Relaxed structures from a DFT study of Ni(tmeda) adsorbed on Si-terminated NiSi2(111)

They can include metastable forms and reference structures, such as a clean host or a free molecule. Learned potentials proposed many of the starting structures, and made any amorphous part.

A slab (C6H16N2Ni37Si72), relaxed in rev-vdW-DF2 with the first 54 atoms held:
133
Lattice="11.5344 0 0 -5.7672 9.9891 0 0 0 30" pbc="T T F"
Si 0 2.22 6
Si 3.845 2.22 6
Si 7.69 2.22 6
Si -1.922 5.55 6
Si 1.922 5.55 6
Si 5.767 5.55 6
Si -3.845 8.879 6
Si 0 8.879 6
Si 3.845 8.879 6
Ni 1.922 1.11 6.785
Ni 5.767 1.11 6.785
Ni 9.612 1.11 6.785
Ni 0 4.44 6.785
Ni 3.845 4.44 6.785
Ni 7.69 4.44 6.785
Ni -1.922 7.769 6.785
Ni 1.922 7.769 6.785
Ni 5.767 7.769 6.785
Si 0 0 7.57
Si 3.845 0 7.57
Si 7.69 0 7.57
Si -1.922 3.33 7.57
Si 1.922 3.33 7.57
Si 5.767 3.33 7.57
Si -3.845 6.659 7.57
Si 0 6.659 7.57
Si 3.845 6.659 7.57
Si 1.922 1.11 9.139
Si 5.767 1.11 9.139
Si 9.612 1.11 9.139
Si 0 4.44 9.139
Si 3.845 4.44 9.139
Si 7.69 4.44 9.139
Si -1.922 7.769 9.139
Si 1.922 7.769 9.139
Si 5.767 7.769 9.139
Ni 0 0 9.924
Ni 3.845 0 9.924
Ni 7.69 0 9.924
Ni -1.922 3.33 9.924
Ni 1.922 3.33 9.924
Ni 5.767 3.33 9.924
Ni -3.845 6.659 9.924
Ni 0 6.659 9.924
Ni 3.845 6.659 9.924
Si 0 2.22 10.709
Si 3.845 2.22 10.709
Si 7.69 2.22 10.709
Si -1.922 5.55 10.709
Si 1.922 5.55 10.709
Si 5.767 5.55 10.709
Si -3.845 8.879 10.709
Si 0 8.879 10.709
Si 3.845 8.879 10.709
Si -1.907 3.321 12.268
Si 1.962 3.317 12.266
Si 5.804 3.314 12.277
Si -3.814 6.637 12.276
Si 0.032 6.646 12.274
Si 3.885 6.636 12.28
Si -5.739 9.959 12.265
Si -1.886 9.967 12.274
Si 1.951 9.968 12.273
Ni 0.024 2.203 13.004
Ni 3.882 2.204 13.058
Ni 7.721 2.197 13.081
Ni -1.889 5.535 13.079
Ni 1.959 5.528 13.067
Ni 5.81 5.526 13.094
Ni -3.815 8.855 13.056
Ni 0.036 8.86 13.069
Ni 3.881 8.856 13.068
Si 1.959 1.087 13.815
Si 9.646 1.085 13.843
Si 0.036 4.42 13.836
Si 1.956 7.75 13.848
Si 5.799 1.084 13.868
Si 3.885 4.417 13.868
Si 7.735 4.415 13.887
Si 5.807 7.748 13.872
Si -1.885 7.758 13.865
Si 0.054 2.185 15.281
Si 3.914 2.203 15.438
Si 1.984 5.518 15.443
Si -3.8 8.832 15.44
Si 3.902 8.843 15.448
Si 7.74 2.186 15.469
Si -1.869 5.53 15.467
Si 5.842 5.511 15.482
Si 0.07 8.842 15.462
Ni 1.984 1.074 16.097
Ni 9.672 1.078 16.145
Ni 0.055 4.398 16.134
Ni 5.81 1.069 16.185
Ni 3.915 4.411 16.191
Ni 7.764 4.402 16.214
Ni 1.986 7.732 16.158
Ni 5.824 7.727 16.196
Ni -1.866 7.766 16.177
Si 2.001 3.309 16.839
Si 3.873 0.001 16.935
Si -1.871 3.295 16.944
Si 5.831 3.289 16.923
Si -3.775 6.636 16.932
Si 0.056 6.624 16.9
Si 3.897 6.629 16.906
Si -5.717 9.926 16.874
Si 1.974 9.953 16.918
Ni 0.085 2.157 17.544
H -4.117 9.862 18.908
H 2.531 2.429 19.215
N 3.71 0.057 19.262
H -2.408 7.957 19.287
H -0.693 8.43 19.278
H 4.524 2.022 19.413
H 5.694 0.7 19.48
N 0.513 2.128 19.626
H 0.968 4.198 19.59
C 2.299 0.314 19.684
C -1.683 8.681 19.684
C 4.693 1.012 19.806
C 1.941 1.789 19.89
H -0.74 3.807 19.909
H 11.23 0.195 19.959
C 0.296 3.508 20.118
H 10.097 1.545 20.156
C -0.405 1.218 20.341
H -3.649 9.746 20.622
H -1.658 8.623 20.788
H 4.654 1.024 20.911
H 2.187 2.088 20.929
H 0.489 3.565 21.208
H -0.206 1.231 21.431

A slab (C6H16N2Ni37Si72), relaxed in rev-vdW-DF2 with the first 54 atoms held:
133
Lattice="11.5344 0 0 -5.7672 9.9891 0 0 0 30" pbc="T T F"
Si 0 2.22 6
Si 3.845 2.22 6
Si 7.69 2.22 6
Si -1.922 5.55 6
Si 1.922 5.55 6
Si 5.767 5.55 6
Si -3.845 8.879 6
Si 0 8.879 6
Si 3.845 8.879 6
Ni 1.922 1.11 6.785
Ni 5.767 1.11 6.785
Ni 9.612 1.11 6.785
Ni 0 4.44 6.785
Ni 3.845 4.44 6.785
Ni 7.69 4.44 6.785
Ni -1.922 7.769 6.785
Ni 1.922 7.769 6.785
Ni 5.767 7.769 6.785
Si 0 0 7.57
Si 3.845 0 7.57
Si 7.69 0 7.57
Si -1.922 3.33 7.57
Si 1.922 3.33 7.57
Si 5.767 3.33 7.57
Si -3.845 6.659 7.57
Si 0 6.659 7.57
Si 3.845 6.659 7.57
Si 1.922 1.11 9.139
Si 5.767 1.11 9.139
Si 9.612 1.11 9.139
Si 0 4.44 9.139
Si 3.845 4.44 9.139
Si 7.69 4.44 9.139
Si -1.922 7.769 9.139
Si 1.922 7.769 9.139
Si 5.767 7.769 9.139
Ni 0 0 9.924
Ni 3.845 0 9.924
Ni 7.69 0 9.924
Ni -1.922 3.33 9.924
Ni 1.922 3.33 9.924
Ni 5.767 3.33 9.924
Ni -3.845 6.659 9.924
Ni 0 6.659 9.924
Ni 3.845 6.659 9.924
Si 0 2.22 10.709
Si 3.845 2.22 10.709
Si 7.69 2.22 10.709
Si -1.922 5.55 10.709
Si 1.922 5.55 10.709
Si 5.767 5.55 10.709
Si -3.845 8.879 10.709
Si 0 8.879 10.709
Si 3.845 8.879 10.709
Si -1.9 3.317 12.265
Si 1.961 3.316 12.265
Si 5.807 3.314 12.278
Si -3.812 6.634 12.277
Si 0.031 6.643 12.271
Si 3.877 6.64 12.285
Si -5.737 9.962 12.265
Si -1.883 9.967 12.271
Si 1.953 9.971 12.272
Ni 0.029 2.203 13.013
Ni 3.884 2.2 13.056
Ni 7.729 2.198 13.073
Ni -1.883 5.528 13.069
Ni 1.946 5.523 13.077
Ni 5.808 5.526 13.088
Ni -3.807 8.857 13.056
Ni 0.035 8.859 13.068
Ni 3.879 8.869 13.077
Si 1.958 1.09 13.813
Si 5.811 1.088 13.848
Si -1.881 7.743 13.849
Si 1.956 7.748 13.848
Si 9.647 1.097 13.882
Si 0.027 4.414 13.885
Si 3.88 4.416 13.86
Si 7.741 4.412 13.885
Si 5.806 7.751 13.861
Si 0.046 2.192 15.299
Si 3.917 2.189 15.427
Si -3.783 8.842 15.426
Si 7.76 2.194 15.473
Si -1.858 5.507 15.467
Si 1.966 5.515 15.458
Si 5.837 5.508 15.468
Si 0.06 8.845 15.451
Si 3.897 8.857 15.457
Ni 1.982 1.077 16.096
Ni 5.831 1.078 16.149
Ni 9.673 1.098 16.206
Ni 0.038 4.393 16.209
Ni 3.905 4.408 16.176
Ni 7.775 4.397 16.201
Ni -1.859 7.739 16.151
Ni 1.978 7.733 16.154
Ni 5.824 7.737 16.178
Si 2.009 3.303 16.846
Si 5.822 3.293 16.896
Si -3.779 6.647 16.865
Si 0.052 6.628 16.923
Si 3.897 6.629 16.899
Si -5.71 9.932 16.866
Si 1.973 9.949 16.903
Si -1.864 9.963 16.878
Si -1.897 3.3 17.161
Ni 0.114 2.163 17.57
H 7.505 4.902 19.095
H 7.109 2.637 19.203
H 2.08 0.459 19.28
H -2.42 5.591 19.435
H 8.386 1.445 19.493
N 9.008 3.48 19.496
N 0.609 1.944 19.634
H 2.567 2.729 19.574
H -5.315 9.816 19.645
C 8.402 4.802 19.717
C 8.017 2.435 19.79
H 1.312 3.957 19.817
C 1.185 0.605 19.9
C 1.615 2.937 20.081
H -0.652 4.193 20.05
H 10.253 1.232 20.15
C -1.339 3.399 20.376
C -0.621 2.056 20.453
H 8.126 4.923 20.783
H 7.756 2.432 20.867
H 1.456 0.516 20.97
H 1.765 2.861 21.176
H -1.672 3.664 21.401
H -0.342 1.874 21.512

A slab (C6H16N2Ni37Si72), relaxed in rev-vdW-DF2 with the first 54 atoms held:
133
Lattice="11.5344 0 0 -5.7672 9.9891 0 0 0 30" pbc="T T F"
Si 0 2.22 6
Si 3.845 2.22 6
Si 7.69 2.22 6
Si -1.922 5.55 6
Si 1.922 5.55 6
Si 5.767 5.55 6
Si -3.845 8.879 6
Si 0 8.879 6
Si 3.845 8.879 6
Ni 1.922 1.11 6.785
Ni 5.767 1.11 6.785
Ni 9.612 1.11 6.785
Ni 0 4.44 6.785
Ni 3.845 4.44 6.785
Ni 7.69 4.44 6.785
Ni -1.922 7.769 6.785
Ni 1.922 7.769 6.785
Ni 5.767 7.769 6.785
Si 0 0 7.57
Si 3.845 0 7.57
Si 7.69 0 7.57
Si -1.922 3.33 7.57
Si 1.922 3.33 7.57
Si 5.767 3.33 7.57
Si -3.845 6.659 7.57
Si 0 6.659 7.57
Si 3.845 6.659 7.57
Si 1.922 1.11 9.139
Si 5.767 1.11 9.139
Si 9.612 1.11 9.139
Si 0 4.44 9.139
Si 3.845 4.44 9.139
Si 7.69 4.44 9.139
Si -1.922 7.769 9.139
Si 1.922 7.769 9.139
Si 5.767 7.769 9.139
Ni 0 0 9.924
Ni 3.845 0 9.924
Ni 7.69 0 9.924
Ni -1.922 3.33 9.924
Ni 1.922 3.33 9.924
Ni 5.767 3.33 9.924
Ni -3.845 6.659 9.924
Ni 0 6.659 9.924
Ni 3.845 6.659 9.924
Si 0 2.22 10.709
Si 3.845 2.22 10.709
Si 7.69 2.22 10.709
Si -1.922 5.55 10.709
Si 1.922 5.55 10.709
Si 5.767 5.55 10.709
Si -3.845 8.879 10.709
Si 0 8.879 10.709
Si 3.845 8.879 10.709
Si -1.89 3.314 12.272
Si 1.963 3.308 12.278
Si 5.797 3.307 12.277
Si -3.808 6.637 12.273
Si 0.032 6.638 12.274
Si 3.878 6.629 12.265
Si -5.727 9.975 12.265
Si -1.887 9.975 12.278
Si 1.945 9.976 12.264
Ni 3.876 8.859 13.014
Ni 0.036 2.197 13.063
Ni 3.885 2.198 13.095
Ni 7.725 2.198 13.069
Ni -1.887 5.529 13.069
Ni 1.963 5.528 13.07
Ni 5.801 5.526 13.066
Ni -3.81 8.86 13.061
Ni 0.038 8.859 13.069
Si 9.65 1.089 13.841
Si 0.039 4.418 13.847
Si -1.883 7.747 13.848
Si 1.96 7.745 13.848
Si 5.805 7.745 13.831
Si 1.96 1.086 13.87
Si 5.812 1.085 13.885
Si 3.886 4.419 13.883
Si 7.728 4.417 13.853
Si 3.9 8.846 15.302
Si 0.06 2.191 15.442
Si 5.823 5.511 15.45
Si -3.781 8.85 15.439
Si 3.909 2.19 15.482
Si 7.743 2.183 15.454
Si -1.866 5.515 15.453
Si 1.991 5.517 15.456
Si 0.066 8.854 15.456
Ni 9.668 1.069 16.136
Ni 1.995 7.743 16.148
Ni 5.823 7.739 16.121
Ni 1.98 1.08 16.188
Ni 5.831 1.075 16.207
Ni 0.06 4.406 16.15
Ni 3.908 4.408 16.208
Ni 7.748 4.405 16.158
Ni -1.862 7.739 16.15
Si -1.864 3.295 16.896
Si 1.973 3.302 16.916
Si 5.838 3.3 16.923
Si -3.788 6.63 16.889
Si 0.055 6.622 16.881
Si 3.912 6.606 16.93
Si -5.696 9.97 16.865
Si -1.872 9.95 16.902
Si 1.971 9.971 16.952
Ni 3.916 8.84 17.595
H 1.712 7.766 19.128
H -0.208 8.933 19.079
H 5.891 7.57 19.533
H -5.239 9.306 19.505
H 10.368 0.973 19.606
N 4.222 8.882 19.674
H 8.682 0.523 20.032
C 5.64 8.55 19.959
H 3.772 6.892 20.126
C 9.739 0.271 20.17
C 1.901 7.881 20.206
C -0.206 9.002 20.177
C 3.405 7.885 20.433
H -0.74 9.921 20.461
H -0.771 8.127 20.574
H 1.515 6.951 20.695
N 1.163 9.052 20.668
H 5.813 8.536 21.052
H 9.997 0.338 21.245
H 3.646 7.997 21.509
C 1.184 9.2 22.114
H 6.375 0.102 22.398
H 2.211 9.332 22.482
H 0.741 8.319 22.634
